Relaxed point defects in Rb2CoTe3O12 (R-3m)

Each is one defect in a periodic cell, named by the atoms that it adds and removes. Nearby atoms may have rearranged, and its site needn't be the most stable one. Unless it was free, the lattice is the bulk crystal's, which may come from another functional.

One O vacancy (Co4O47Rb8Te12), relaxed in r2SCAN+U:
71
Lattice="7.1409 -4.1476 5.6337 7.1409 4.1476 -5.6337 0 -4.1985 22.4983" pbc="T T T"
O 6.74 1.389 -1.137
O 8.396 1.011 1.03
O 5.67 0.583 1.051
O 10.611 0.469 2.27
O 3.466 0.353 2.5
Te 5.307 0.954 2.838
Te 8.852 1.087 2.841
Te 7.231 -2.065 2.889
O 12.741 -0.869 3.169
O 5.729 -0.899 3.309
O 1.211 -0.771 3.418
O 7.064 1.607 3.383
O 8.519 -0.722 3.473
O 7.118 -2.582 4.682
O 4.869 1.193 4.655
Rb 3.545 -2.122 4.963
Rb 10.715 -2.01 5.074
Rb 7.191 -0.043 6.237
O 5.683 -3.465 6.531
O 8.485 -3.411 6.638
O 4.848 -1.318 7.723
O 12.07 -1.364 7.872
O 9.306 -1.269 7.927
O 2.007 -1.176 8.134
Te 5.269 -3.139 8.336
Te 8.829 -3.094 8.453
O 7.019 -2.439 8.742
O 3.869 -0.406 10.109
O 4.9 -2.94 10.177
O 10.831 -0.518 10.208
O 2.207 -2.76 10.283
O 9.03 -2.697 10.265
Rb 7.298 -0.057 10.666
Co 10.57 -2.161 11.135
Co 3.642 -2.039 11.199
Rb 7.096 -4.309 11.842
O 10.355 -3.756 12.137
O 5.076 -1.325 12.145
O 3.569 -3.655 12.22
O 9.806 -1.028 12.424
O 7.327 -1.612 13.471
O 12.173 -2.792 13.792
Te 10.665 -4.167 13.928
Te 3.619 -4.177 14.03
Te 5.493 -1.103 13.972
Te 9.069 -1.013 14.138
O 5.115 -2.96 14.415
O 2.255 -2.873 14.529
O 9.428 -2.848 14.611
O 5.883 -0.952 15.811
O 8.539 -0.904 15.943
Rb 7.263 -4.124 16.198
Co 7.137 -0.101 16.855
Rb 3.547 -2.092 17.453
Rb 10.715 -2.146 17.597
O 9.481 -5.286 17.858
O 7.118 -1.721 17.853
O 5.691 -3.584 18.993
O 13.06 -3.419 19.129
O 7.218 -5.735 19.19
O 8.599 -3.301 19.271
O 1.638 -3.289 19.472
Te 9.046 -5.158 19.704
Te 7.081 -2.137 19.668
Te 5.515 -5.203 19.976
O 10.867 -4.598 20.099
O 3.738 -4.687 20.489
O 8.687 -4.876 21.504
O 5.987 -5.479 21.705
Co 7.195 -4.276 22.59
O 7.521 -5.807 23.614
